Relaxed surfaces of TiO2 (P42/nmc)

Miller indices refer to the conventional cell with roughly a = 3.4 Å, c = 5.2 Å. A slab's termination, or an adsorbate's site, needn't be the most stable one. Unless it was free, the lattice is the bulk crystal's, which may come from another functional.

A (001) slab (12 O and 6 Ti atoms), relaxed in r2SCAN with the first 8 atoms held:
18
Lattice="3.3672 0 0 0 3.3672 0 0 0 29.407" pbc="T T F"
O 0 1.684 11.646
O 1.684 0 12.555
Ti 0 0 13.402
O 0 1.684 14.249
O 1.684 0 15.158
Ti 1.684 1.684 16.005
O 0 1.684 16.852
O 1.684 0 17.761
O 1.684 0 7.349
Ti 0 0 8.193
O 0 1.684 8.983
O 1.684 0 9.97
Ti 1.684 1.684 10.804
Ti 0 0 18.603
O 0 1.684 19.437
O 1.684 0 20.424
Ti 1.684 1.684 21.214
O 0 1.684 22.058

A (103) slab (28 O and 14 Ti atoms), relaxed in r2SCAN with the first 14 atoms held:
42
Lattice="3.3672 0 0 0 11.3638 0 0 0 27.0021" pbc="T T F"
O 1.684 11.143 11.94
O 0 1.692 11.977
Ti 1.684 2.08 12.73
O 1.684 3.965 12.711
O 0 5.878 12.748
Ti 0 7.762 12.73
O 1.684 8.15 13.482
O 0 10.063 13.52
O 1.684 0.971 14.254
O 0 2.885 14.291
Ti 0 4.769 14.272
Ti 1.684 10.451 14.272
O 1.684 5.157 15.025
O 0 7.07 15.062
O 2.217 11.302 7.312
O 0.464 2.189 8.046
Ti 0.426 0.274 8.06
O 2.674 7.874 8.831
O 0.902 10.133 9.421
Ti 0.861 8.248 9.597
Ti 3.331 2.621 9.705
O 3.014 0.741 9.766
O 3.201 4.719 10.291
O 1.593 2.92 10.442
O 1.358 6.907 10.978
Ti 0.074 10.831 11.136
Ti 1.439 5.069 11.173
O 3.255 8.912 11.235
Ti 0.251 1.776 15.826
O 1.798 9.294 15.765
Ti 1.61 7.375 15.868
O 0.333 11.299 16.019
O 0.097 3.921 16.563
O 1.857 2.122 16.71
O 2.042 6.1 17.238
Ti 1.726 4.22 17.301
Ti 0.831 9.959 17.403
O 0.79 8.073 17.584
O 2.386 10.334 18.167
Ti 1.266 6.568 18.945
O 1.228 4.652 18.96
O 2.842 6.904 19.693

A (113) slab (32 O and 16 Ti atoms), relaxed in r2SCAN with the first 18 atoms held:
48
Lattice="4.7619 0 0 2.3809 8.8384 0 0 0 25.251" pbc="T T F"
O 5.952 5.062 10.89
Ti 4.762 6.523 10.873
O 5.952 7.984 10.856
Ti 2.381 1.142 11.574
O 1.19 2.602 11.557
O 3.571 8.519 11.591
O 3.571 3.138 12.292
Ti 2.381 4.599 12.275
O 3.571 6.059 12.258
O 3.571 0.678 12.959
O 5.952 6.595 12.993
Ti 2.381 8.056 12.976
O 1.19 1.214 13.694
Ti 4.762 2.675 13.677
O 1.19 4.135 13.66
O 3.571 4.671 14.395
Ti 4.762 6.132 14.378
O 3.571 7.592 14.361
O 4.389 8.457 6.943
O 3.466 5.394 7.025
O 2.883 2.707 7.392
Ti 4.469 6.716 7.655
Ti 2.673 0.997 7.914
O 4.265 0.089 8.103
Ti 2.431 4.357 8.184
O 5.978 5.96 8.157
O 5.598 3.396 8.686
O 3.733 7.071 9.406
O 1.715 0.923 9.537
Ti 2.54 8.73 9.723
O 3.364 4.408 9.811
Ti 4.784 3.245 10.195
O 3.933 1.553 10.278
O 3.209 2.263 14.973
Ti 2.358 0.572 15.056
O 6.16 8.246 15.44
Ti 2.222 3.924 15.528
O 5.428 2.893 15.714
O 5.791 5.584 15.845
O 1.545 0.42 16.565
O 2.878 3.727 17.148
O 3.546 6.694 17.094
Ti 2.331 8.297 17.067
Ti 4.47 2.82 17.337
Ti 5.055 5.938 17.596
O 4.259 1.11 17.859
O 6.058 7.26 18.226
O 5.135 4.198 18.308
